Relaxed surfaces of MgB13H11 (C2/m)

Miller indices refer to the conventional cell with roughly a = 20.3 Å, b = 8.8 Å, c = 6.9 Å, beta = 101.3°. A slab's termination, or an adsorbate's site, needn't be the most stable one. Unless it was free, the lattice is the bulk crystal's, which may come from another functional.

A (100) slab (52 B, 44 H and 4 Mg atoms), relaxed in r2SCAN:
100
Lattice="6.8844 0 0 0 8.8447 0 0 0 34.5321" pbc="T T F"
H 1.502 0.117 6.755
H 6.405 0.075 7.211
B 0.655 0.098 7.6
B 1.019 0.1 9.233
H 3.641 0.099 9.191
H 1.901 2.569 9.513
H 1.9 6.474 9.513
B 2.651 0.099 9.9
B 1.666 1.557 10.086
H 5.937 1.602 10.093
H 5.937 7.442 10.093
B 1.664 7.486 10.086
B 0.048 0.988 10.44
B 0.048 8.055 10.441
H 6.729 4.524 10.635
Mg 4.799 0.098 10.912
B 2.652 0.988 11.444
B 2.652 8.055 11.444
B 1.034 1.587 11.796
H 3.651 1.589 11.788
B 0.085 4.522 11.797
H 2.703 4.521 11.759
B 1.034 7.457 11.797
H 3.65 7.453 11.787
B 0.057 0.099 11.986
B 1.701 4.521 12.455
B 1.678 0.1 12.623
B 0.72 3.034 12.625
H 4.987 3.033 12.619
B 0.721 6.009 12.629
H 4.986 6.007 12.621
H 5.944 0.1 12.688
B 5.986 3.632 12.967
B 5.986 5.41 12.968
Mg 3.836 4.516 13.521
H 1.933 0.101 13.783
B 1.696 3.628 13.997
B 1.696 5.411 14.001
B 0.079 3.061 14.327
B 0.079 5.979 14.33
H 2.689 3.016 14.354
H 2.692 6.02 14.356
B 5.981 4.52 14.511
H 6.723 2.051 14.904
H 6.721 6.986 14.91
B 0.714 4.518 15.194
H 4.992 4.518 15.217
H 3.466 4.25 16.915
B 0.961 4.503 16.868
H 1.653 3.452 17.262
H 1.844 5.393 17.27
H 0.031 4.594 17.617
B 2.535 4.342 17.664
B 2.782 4.326 19.338
H 5.388 4.326 19.315
H 3.66 1.858 19.622
H 3.658 6.794 19.628
B 4.399 4.324 20.021
H 0.804 2.825 20.176
B 3.417 2.866 20.202
H 0.807 5.829 20.179
B 3.417 5.784 20.205
B 1.8 3.434 20.532
B 1.801 5.217 20.535
H 1.564 8.744 20.749
Mg 6.545 4.329 21.011
B 4.395 3.434 21.564
B 4.395 5.213 21.565
H 4.437 8.745 21.844
B 2.775 2.836 21.903
H 5.395 2.837 21.911
B 2.776 5.81 21.907
H 5.394 5.811 21.913
B 1.818 8.745 21.91
B 1.795 4.324 22.078
B 3.44 8.745 22.546
B 2.462 1.388 22.735
H 6.73 1.392 22.745
B 3.411 4.322 22.735
B 2.462 7.258 22.737
H 6.73 7.256 22.744
H 0.794 4.323 22.773
B 0.844 0.789 23.089
B 0.844 7.857 23.088
Mg 5.582 8.747 23.62
H 3.651 4.321 23.898
B 3.448 0.79 24.091
B 3.448 7.856 24.092
B 1.832 1.359 24.446
H 4.443 1.403 24.439
H 4.444 7.243 24.439
B 1.831 7.287 24.446
B 0.845 8.745 24.632
H 1.597 2.371 25.019
H 1.595 6.275 25.02
B 2.477 8.745 25.299
H 6.74 8.746 25.341
B 2.841 8.747 26.932
H 3.976 8.77 27.321
H 1.995 8.728 27.777

A (100) slab (52 B, 44 H and 4 Mg atoms), relaxed in r2SCAN with the first 50 atoms held:
100
Lattice="6.8844 0 0 0 8.8447 0 0 0 32.8814" pbc="T T F"
B 2.652 0.889 11.856
B 2.652 7.955 11.856
B 1.033 1.488 12.196
H 3.651 1.487 12.203
B 0.08 4.422 12.197
H 2.697 4.422 12.158
B 1.033 7.357 12.196
H 3.651 7.358 12.203
B 0.053 0 12.369
B 1.695 4.422 12.854
B 1.668 0 13.026
B 0.715 2.935 13.026
H 4.981 2.936 13.019
B 0.715 5.91 13.026
H 4.981 5.909 13.019
H 5.935 0 13.065
B 5.981 3.533 13.367
B 5.981 5.312 13.367
Mg 3.831 4.422 13.92
H 1.908 0 14.189
B 1.69 3.531 14.398
B 1.69 5.314 14.398
B 0.073 2.963 14.728
B 0.073 5.882 14.728
H 2.685 2.92 14.753
H 2.685 5.925 14.753
B 5.976 4.422 14.909
H 6.715 1.955 15.306
H 6.715 6.89 15.306
B 0.709 4.422 15.593
H 4.987 4.422 15.615
B 0.957 4.422 17.266
H 3.474 4.422 17.314
H 1.748 3.448 17.664
H 1.748 5.397 17.664
H 0.022 4.422 18.015
B 2.539 4.422 18.063
B 2.788 4.422 19.735
H 5.394 4.422 19.713
H 3.665 1.955 20.022
H 3.665 6.89 20.022
B 4.405 4.422 20.419
H 0.811 2.92 20.575
B 3.423 2.963 20.601
H 0.811 5.925 20.575
B 3.423 5.882 20.601
B 1.806 3.531 20.931
B 1.806 5.314 20.931
H 1.588 0 21.14
Mg 6.55 4.422 21.409
H 6.855 0.984 7.124
H 6.855 7.861 7.124
H 1.775 0 7.227
B 6.153 0 7.443
B 0.821 0 7.946
H 5.05 0 7.856
B 1.034 0 9.643
H 3.642 0 9.605
H 1.917 2.466 9.912
H 1.917 6.378 9.912
B 2.657 0 10.316
B 1.672 1.46 10.492
H 5.946 1.501 10.468
H 5.946 7.344 10.468
B 1.672 7.385 10.492
B 0.055 0.892 10.829
B 0.055 7.952 10.829
H 6.725 4.422 11.034
Mg 4.802 0 11.292
B 4.4 3.533 21.962
B 4.4 5.311 21.962
B 1.828 0 22.308
H 4.448 0 22.257
B 2.781 2.936 22.3
H 5.4 2.936 22.309
B 2.781 5.909 22.3
H 5.4 5.909 22.309
B 1.801 4.422 22.475
B 3.445 0 22.953
B 2.463 1.489 23.126
H 6.727 1.488 23.13
B 3.416 4.422 23.132
B 2.463 7.356 23.126
H 6.727 7.356 23.13
H 0.799 4.422 23.17
B 0.844 0.891 23.476
B 0.844 7.954 23.476
Mg 5.583 0 24.012
H 3.655 4.422 24.294
B 3.446 0.896 24.502
B 3.446 7.949 24.502
B 1.827 1.464 24.837
H 4.45 1.504 24.842
H 4.45 7.34 24.842
B 1.827 7.381 24.837
B 0.84 0 25.032
H 1.586 2.477 25.408
H 1.586 6.367 25.408
B 2.45 0 25.609
H 6.718 0 25.725

A (001) slab (52 B, 44 H and 4 Mg atoms), relaxed in r2SCAN:
100
Lattice="8.8447 0 0 -4.4224 10.2561 0 0 0 27.5903" pbc="T T F"
H 4.422 8.501 7.011
H 2.87 5.967 7.705
H 5.974 5.967 7.705
Mg 0 4.965 7.923
B 4.422 8.057 8.118
H 0 1.175 8.402
B 3.527 6.569 8.537
B 5.318 6.569 8.537
H 0 6.669 8.759
H -1.955 8.643 8.798
H 1.955 8.643 8.798
H -1.466 4.052 8.912
H 1.466 4.052 8.912
B -2.976 8.138 9.152
B 2.976 8.138 9.152
B 0 0.586 9.456
B 4.422 9.141 9.543
B 4.422 5.71 9.808
B 0 6.028 9.826
B -0.89 4.472 9.929
B 0.89 4.472 9.929
H 4.422 4.523 9.907
H 0.973 1.151 10.166
H 7.872 1.151 10.166
B 2.949 6.673 10.221
B 5.896 6.673 10.221
B -1.508 5.928 10.758
B 1.508 5.928 10.758
B -3.533 8.246 10.81
B 3.533 8.246 10.81
B 0 1.647 10.891
B 0 3.349 10.985
B 4.422 6.754 11.219
B 0 6.812 11.347
H 0 7.991 11.476
B -1.465 4.278 11.551
B 1.465 4.278 11.551
H -2.916 8.85 11.678
H 2.916 8.85 11.678
H 2.47 3.72 11.838
H 6.374 3.72 11.838
H 0 1.033 11.923
B -0.898 5.721 12.406
B 0.898 5.721 12.406
H 4.422 6.339 12.364
B 0 4.184 12.542
Mg 4.422 8.359 12.973
H -1.498 6.139 13.374
H 1.498 6.139 13.374
H 0 3.577 13.594
H 4.422 10.2 13.996
H -2.924 7.637 14.217
H 2.924 7.637 14.217
Mg 0 5.417 14.617
B 4.422 9.592 15.048
H 0 7.438 15.226
B 3.524 8.055 15.184
B 5.321 8.055 15.184
H 0 2.487 15.667
H -1.952 10.057 15.752
H 1.952 10.057 15.752
H -1.506 4.927 15.913
H 1.506 4.927 15.913
B -2.958 9.498 16.04
B 2.958 9.498 16.04
H 4.422 5.785 16.115
B 4.422 6.965 16.243
B 0 7.022 16.372
B 0 0.171 16.605
B 0 1.873 16.699
B -0.889 5.53 16.781
B 0.889 5.53 16.781
B -2.915 7.848 16.833
B 2.915 7.848 16.833
H -0.973 2.369 17.424
H 0.973 2.369 17.424
B -1.473 7.103 17.369
B 1.473 7.103 17.369
B -3.532 9.304 17.662
H 0 9.253 17.683
B 3.532 9.304 17.662
B 4.422 7.748 17.764
B 0 8.066 17.782
B 0 4.636 18.047
B 0 2.934 18.134
B -1.446 5.638 18.438
B 1.446 5.638 18.438
H -2.956 9.724 18.678
H 2.956 9.724 18.678
H 2.467 5.134 18.792
H 6.377 5.134 18.792
H 4.422 7.108 18.831
B -0.896 7.207 19.053
B 0.896 7.207 19.053
H 0 2.345 19.188
B 0 5.719 19.472
Mg 4.422 8.812 19.667
H -1.552 7.809 19.886
H 1.552 7.809 19.886
H 0 5.275 20.579

A (100) slab (104 B, 88 H and 8 Mg atoms), relaxed in r2SCAN with the first 136 atoms held:
200
Lattice="8.8447 0 0 0 13.7688 0 0 0 34.9304" pbc="T T F"
B 0.889 4.232 11.457
B 7.955 4.232 11.457
B 0.889 11.117 11.457
B 7.955 11.117 11.457
H 1.487 3.233 11.805
H 7.358 3.233 11.805
H 4.422 4.187 11.76
B 1.488 5.851 11.798
B 7.357 5.851 11.798
B 4.422 6.805 11.799
H 1.487 10.117 11.805
H 7.358 10.117 11.805
H 4.422 11.072 11.76
B 1.488 12.735 11.798
B 7.357 12.735 11.798
B 4.422 13.689 11.799
B 0 6.832 11.971
B 0 13.716 11.971
B 4.422 5.189 12.455
B 4.422 12.074 12.455
H 2.936 1.903 12.621
H 5.909 1.903 12.621
B 0 5.216 12.627
B 2.935 6.17 12.628
B 5.91 6.17 12.628
H 2.936 8.788 12.621
H 5.909 8.788 12.621
B 0 12.1 12.627
B 2.935 13.054 12.628
B 5.91 13.054 12.628
H 0 0.949 12.666
H 0 7.833 12.666
B 3.533 0.904 12.969
B 5.312 0.904 12.969
B 3.533 7.788 12.969
B 5.312 7.788 12.969
Mg 4.422 3.054 13.522
Mg 4.422 9.938 13.522
H 0 4.976 13.79
H 0 11.861 13.79
B 3.531 5.194 14
B 5.314 5.194 14
B 3.531 12.078 14
B 5.314 12.078 14
B 2.963 6.811 14.329
B 5.882 6.811 14.329
B 2.963 13.695 14.329
B 5.882 13.695 14.329
H 2.92 4.199 14.355
H 5.925 4.199 14.355
H 2.92 11.084 14.355
H 5.925 11.084 14.355
B 4.422 0.908 14.511
B 4.422 7.793 14.511
H 1.955 0.169 14.908
H 6.89 0.169 14.908
H 1.955 7.053 14.908
H 6.89 7.053 14.908
H 4.422 1.898 15.217
B 4.422 6.176 15.195
H 4.422 8.782 15.217
B 4.422 13.06 15.195
H 4.422 3.41 16.915
B 4.422 5.927 16.868
H 4.422 10.294 16.915
B 4.422 12.811 16.868
H 3.448 5.136 17.266
H 5.397 5.136 17.266
H 3.448 12.021 17.266
H 5.397 12.021 17.266
H 4.422 6.862 17.617
H 4.422 13.747 17.617
B 4.422 4.346 17.664
B 4.422 11.23 17.664
H 4.422 1.49 19.315
B 4.422 4.097 19.337
H 4.422 8.375 19.315
B 4.422 10.981 19.337
H 1.955 3.219 19.624
H 6.89 3.219 19.624
H 1.955 10.104 19.624
H 6.89 10.104 19.624
B 4.422 2.48 20.021
B 4.422 9.364 20.021
B 2.963 3.462 20.203
B 5.882 3.462 20.203
H 2.92 6.073 20.177
H 5.925 6.073 20.177
B 2.963 10.346 20.203
B 5.882 10.346 20.203
H 2.92 12.958 20.177
H 5.925 12.958 20.177
B 3.531 5.079 20.532
B 5.314 5.079 20.532
B 3.531 11.963 20.532
B 5.314 11.963 20.532
H 0 5.296 20.742
H 0 12.181 20.742
Mg 4.422 0.334 21.011
Mg 4.422 7.219 21.011
B 3.533 2.484 21.564
B 5.312 2.484 21.564
B 3.533 9.369 21.564
B 5.312 9.369 21.564
H 2.936 1.485 21.911
H 5.909 1.485 21.911
H 0 2.439 21.866
B 2.935 4.103 21.904
B 5.91 4.103 21.904
B 0 5.057 21.905
H 2.936 8.369 21.911
H 5.909 8.369 21.911
H 0 9.324 21.866
B 2.935 10.987 21.904
B 5.91 10.987 21.904
B 0 11.941 21.905
B 4.422 5.083 22.077
B 4.422 11.968 22.077
B 0 3.441 22.561
B 0 10.325 22.561
H 1.487 0.155 22.727
H 7.358 0.155 22.727
B 4.422 3.468 22.733
B 1.488 4.421 22.734
B 7.357 4.421 22.734
H 1.487 7.04 22.727
H 7.358 7.04 22.727
B 4.422 10.352 22.733
B 1.488 11.306 22.734
B 7.357 11.306 22.734
H 4.422 6.085 22.772
H 4.422 12.97 22.772
B 0.889 6.04 23.075
B 7.955 6.04 23.075
B 0.889 12.925 23.075
B 7.955 12.925 23.075
H 1.018 13.16 6.962
H 7.827 13.16 6.962
B 0 13.044 7.581
H 0 6.084 8.091
H 0 3.231 9.206
H 0 10.117 9.206
B 0 12.736 9.23
B 0 5.846 9.252
H 2.468 4.972 9.518
H 6.376 4.972 9.518
H 2.471 11.857 9.522
H 6.374 11.857 9.522
B 0 4.226 9.908
B 0 11.117 9.903
H 1.506 0.94 10.077
H 7.338 0.94 10.077
B 1.462 5.211 10.098
B 7.382 5.211 10.098
H 1.503 7.824 10.074
H 7.342 7.824 10.074
B 1.466 12.097 10.105
B 7.379 12.097 10.105
B 0.895 6.828 10.429
B 7.95 6.828 10.429
B 0.898 13.71 10.425
B 7.947 13.71 10.425
H 4.422 0.16 10.636
H 4.422 7.044 10.636
Mg 0 2.082 10.928
Mg 0 8.966 10.922
Mg 0 1.305 23.631
Mg 0 8.191 23.616
H 4.422 3.228 23.896
H 4.422 10.113 23.896
B 0.894 3.444 24.1
B 7.951 3.444 24.1
B 0.89 10.326 24.1
B 7.955 10.326 24.1
B 1.461 5.061 24.435
B 7.384 5.061 24.435
B 1.459 11.946 24.44
B 7.386 11.946 24.44
H 1.503 2.45 24.456
H 7.342 2.45 24.456
H 1.5 9.331 24.452
H 7.344 9.331 24.452
B 0 6.046 24.624
B 0 12.931 24.62
H 2.468 5.3 25.015
H 6.377 5.3 25.015
H 2.47 12.186 25.013
H 6.375 12.186 25.013
H 0 0.152 25.33
B 0 4.422 25.297
H 0 7.039 25.327
B 0 11.305 25.3
B 0 4.013 26.907
B 0 10.954 26.936
H 0 9.822 27.333
H 0.901 4.516 27.778
H 7.944 4.516 27.778
H 0 11.808 27.774
B 0 3.703 28.344
H 0 3.586 29.512
